Relaxed structures from a DFT study of HCl adsorbed on Ni/Si-terminated NiSi(111) precovered with 2.6 Si per nm²

They can include metastable forms and reference structures, such as a clean host or a free molecule. Learned potentials proposed many of the starting structures, and made any amorphous part.

A slab (ClHNi42Si51), relaxed in rev-vdW-DF2 with the first 51 atoms held:
95
Lattice="12.2077 0 0 -3.6401 9.4845 0 0 0 25" pbc="T T F"
Si 10.925 0.632 6
Si 5.643 3.794 6
Si 0.36 6.955 6
Ni 10.224 2.833 6.214
Ni 4.942 5.995 6.214
Ni -0.341 9.156 6.214
Si 5.426 0.475 6.349
Si 0.144 3.637 6.349
Si 7.069 6.798 6.349
Si 1.746 1.488 6.425
Si 8.671 4.65 6.425
Si 3.389 7.811 6.425
Ni 3.874 2.291 6.56
Ni -1.409 5.453 6.56
Ni 5.516 8.614 6.56
Si 8.455 1.331 6.774
Si 3.172 4.492 6.774
Si -2.11 7.654 6.774
Ni 6.365 2.25 7.511
Ni 1.083 5.412 7.511
Ni 8.008 8.573 7.511
Ni -0.119 1.743 7.78
Ni 6.806 4.905 7.78
Ni 1.523 8.066 7.78
Si 9.998 2.662 8.517
Si 4.716 5.824 8.517
Si -0.567 8.985 8.517
Ni 2.372 1.702 8.731
Ni 9.297 4.863 8.731
Ni 4.015 8.025 8.731
Si 6.102 0.357 8.942
Si 4.499 2.505 8.866
Si 0.82 3.518 8.942
Si -0.783 5.667 8.866
Si 7.745 6.68 8.942
Si 6.142 8.828 8.866
Ni 8.229 1.16 9.077
Ni 2.947 4.321 9.077
Ni -2.336 7.483 9.077
Si 0.603 0.2 9.291
Si 7.528 3.361 9.291
Si 2.246 6.522 9.291
Ni 10.721 1.119 10.028
Ni 5.438 4.28 10.028
Ni 0.156 7.441 10.028
Ni 4.236 0.612 10.296
Ni -1.046 3.773 10.296
Ni 5.879 6.934 10.296
Si 2.147 1.531 11.033
Si 9.072 4.692 11.033
Si 3.789 7.854 11.033
Ni 6.741 0.563 11.23
Ni 1.459 3.725 11.228
Ni 8.385 6.887 11.228
Si 8.874 1.35 11.431
Si 5.191 2.381 11.435
Si 3.591 4.51 11.429
Si -0.093 5.543 11.434
Si -1.691 7.675 11.43
Si 6.832 8.704 11.435
Ni 0.387 0.018 11.609
Ni 7.313 3.179 11.608
Ni 2.029 6.34 11.609
Si -0.311 2.229 11.794
Si 6.617 5.39 11.793
Si 1.331 8.553 11.795
Ni 4.508 6.305 12.543
Ni 9.785 3.146 12.552
Ni -0.781 9.47 12.558
Ni 3.333 2.549 12.807
Ni -1.948 5.71 12.807
Ni 4.975 8.871 12.808
Si 1.275 3.484 13.547
Si 6.559 0.323 13.554
Si 8.198 6.646 13.551
Ni 5.727 2.454 13.719
Ni 0.449 5.614 13.73
Ni 7.368 8.776 13.72
Si 9.602 1.177 14.023
Ni -0.43 1.802 13.993
Si 7.886 2.91 13.994
Si 4.317 4.34 14.025
Ni 6.492 4.965 13.99
Si 2.612 6.08 13.981
Si -0.965 7.497 14.021
Ni 1.209 8.128 13.993
Si -2.681 9.228 13.998
Si 4.2 0.854 14.342
Si -1.085 4.011 14.336
Si 5.836 7.174 14.335
Si 2.029 1.669 14.892
Si 8.956 4.832 14.896
Si 3.669 7.998 14.912
H 0.794 5.495 16.18
Cl 1.144 5.272 17.427

A slab (ClHNi42Si51), relaxed in rev-vdW-DF2 with the first 51 atoms held:
95
Lattice="12.2077 0 0 -3.6401 9.4845 0 0 0 25" pbc="T T F"
Si 10.925 0.632 6
Si 5.643 3.794 6
Si 0.36 6.955 6
Ni 10.224 2.833 6.214
Ni 4.942 5.995 6.214
Ni -0.341 9.156 6.214
Si 5.426 0.475 6.349
Si 0.144 3.637 6.349
Si 7.069 6.798 6.349
Si 1.746 1.488 6.425
Si 8.671 4.65 6.425
Si 3.389 7.811 6.425
Ni 3.874 2.291 6.56
Ni -1.409 5.453 6.56
Ni 5.516 8.614 6.56
Si 8.455 1.331 6.774
Si 3.172 4.492 6.774
Si -2.11 7.654 6.774
Ni 6.365 2.25 7.511
Ni 1.083 5.412 7.511
Ni 8.008 8.573 7.511
Ni -0.119 1.743 7.78
Ni 6.806 4.905 7.78
Ni 1.523 8.066 7.78
Si 9.998 2.662 8.517
Si 4.716 5.824 8.517
Si -0.567 8.985 8.517
Ni 2.372 1.702 8.731
Ni 9.297 4.863 8.731
Ni 4.015 8.025 8.731
Si 6.102 0.357 8.942
Si 4.499 2.505 8.866
Si 0.82 3.518 8.942
Si -0.783 5.667 8.866
Si 7.745 6.68 8.942
Si 6.142 8.828 8.866
Ni 8.229 1.16 9.077
Ni 2.947 4.321 9.077
Ni -2.336 7.483 9.077
Si 0.603 0.2 9.291
Si 7.528 3.361 9.291
Si 2.246 6.522 9.291
Ni 10.721 1.119 10.028
Ni 5.438 4.28 10.028
Ni 0.156 7.441 10.028
Ni 4.236 0.612 10.296
Ni -1.046 3.773 10.296
Ni 5.879 6.934 10.296
Si 2.147 1.531 11.033
Si 9.072 4.692 11.033
Si 3.789 7.854 11.033
Ni 6.741 0.563 11.23
Ni 1.459 3.725 11.227
Ni 8.385 6.887 11.228
Si 8.873 1.35 11.43
Si 5.191 2.381 11.435
Si 3.591 4.51 11.429
Si -0.093 5.543 11.434
Si -1.691 7.675 11.43
Si 6.832 8.704 11.435
Ni 0.387 0.018 11.61
Ni 7.313 3.179 11.608
Ni 2.029 6.34 11.609
Si -0.312 2.229 11.794
Si 6.617 5.39 11.793
Si 1.331 8.553 11.795
Ni 4.508 6.305 12.544
Ni 9.785 3.146 12.551
Ni -0.781 9.471 12.559
Ni 3.334 2.549 12.807
Ni -1.948 5.71 12.806
Ni 4.975 8.871 12.808
Si 1.275 3.483 13.546
Si 6.559 0.323 13.554
Si 8.198 6.645 13.551
Ni 5.727 2.454 13.719
Ni 0.449 5.614 13.73
Ni 7.369 8.776 13.72
Si 9.602 1.177 14.023
Ni -0.43 1.802 13.993
Si 7.886 2.911 13.994
Si 4.317 4.34 14.025
Ni 6.492 4.965 13.991
Si 2.612 6.079 13.982
Si -0.965 7.497 14.021
Ni 1.209 8.127 13.994
Si -2.681 9.228 13.998
Si 4.2 0.854 14.342
Si -1.086 4.01 14.335
Si 5.836 7.174 14.335
Si 2.029 1.669 14.891
Si 8.956 4.833 14.897
Si 3.669 7.998 14.911
H 0.803 5.428 16.175
Cl 1.157 5.18 17.416

A slab (ClHNi42Si51), relaxed in rev-vdW-DF2 with the first 51 atoms held:
95
Lattice="12.2077 0 0 -3.6401 9.4845 0 0 0 25" pbc="T T F"
Si 10.925 0.632 6
Si 5.643 3.794 6
Si 0.36 6.955 6
Ni 10.224 2.833 6.214
Ni 4.942 5.995 6.214
Ni -0.341 9.156 6.214
Si 5.426 0.475 6.349
Si 0.144 3.637 6.349
Si 7.069 6.798 6.349
Si 1.746 1.488 6.425
Si 8.671 4.65 6.425
Si 3.389 7.811 6.425
Ni 3.874 2.291 6.56
Ni -1.409 5.453 6.56
Ni 5.516 8.614 6.56
Si 8.455 1.331 6.774
Si 3.172 4.492 6.774
Si -2.11 7.654 6.774
Ni 6.365 2.25 7.511
Ni 1.083 5.412 7.511
Ni 8.008 8.573 7.511
Ni -0.119 1.743 7.78
Ni 6.806 4.905 7.78
Ni 1.523 8.066 7.78
Si 9.998 2.662 8.517
Si 4.716 5.824 8.517
Si -0.567 8.985 8.517
Ni 2.372 1.702 8.731
Ni 9.297 4.863 8.731
Ni 4.015 8.025 8.731
Si 6.102 0.357 8.942
Si 4.499 2.505 8.866
Si 0.82 3.518 8.942
Si -0.783 5.667 8.866
Si 7.745 6.68 8.942
Si 6.142 8.828 8.866
Ni 8.229 1.16 9.077
Ni 2.947 4.321 9.077
Ni -2.336 7.483 9.077
Si 0.603 0.2 9.291
Si 7.528 3.361 9.291
Si 2.246 6.522 9.291
Ni 10.721 1.119 10.028
Ni 5.438 4.28 10.028
Ni 0.156 7.441 10.028
Ni 4.236 0.612 10.296
Ni -1.046 3.773 10.296
Ni 5.879 6.934 10.296
Si 2.147 1.531 11.033
Si 9.072 4.692 11.033
Si 3.789 7.854 11.033
Ni 6.742 0.564 11.227
Ni 1.46 3.726 11.228
Ni 8.384 6.886 11.23
Si 8.874 1.348 11.429
Si 5.189 2.381 11.434
Si 3.592 4.514 11.43
Si -0.093 5.542 11.435
Si -1.692 7.673 11.431
Si 6.833 8.704 11.435
Ni 0.388 0.017 11.608
Ni 7.311 3.179 11.609
Ni 2.03 6.341 11.61
Si -0.308 2.229 11.793
Si 6.614 5.391 11.795
Si 1.331 8.552 11.794
Ni 9.791 3.144 12.544
Ni 4.502 6.309 12.559
Ni -0.78 9.469 12.552
Ni 3.335 2.548 12.807
Ni -1.95 5.709 12.808
Ni 4.976 8.872 12.807
Si 6.558 0.322 13.546
Si 1.274 3.484 13.55
Si 8.201 6.646 13.554
Ni 5.732 2.452 13.73
Ni 0.443 5.614 13.72
Ni 7.37 8.777 13.719
Si 9.6 1.178 14.025
Ni -0.433 1.803 13.99
Si 7.894 2.918 13.982
Si 4.318 4.335 14.021
Ni 6.492 4.966 13.994
Si 2.602 6.066 13.998
Si -0.963 7.5 14.023
Ni 1.213 8.124 13.993
Si -2.679 9.233 13.994
Si 4.197 0.848 14.336
Si -1.089 4.012 14.335
Si 5.843 7.177 14.342
Si 2.031 1.671 14.896
Si 8.952 4.836 14.91
Si 3.672 7.991 14.891
H 6.092 2.277 16.181
Cl 6.445 2.031 17.423
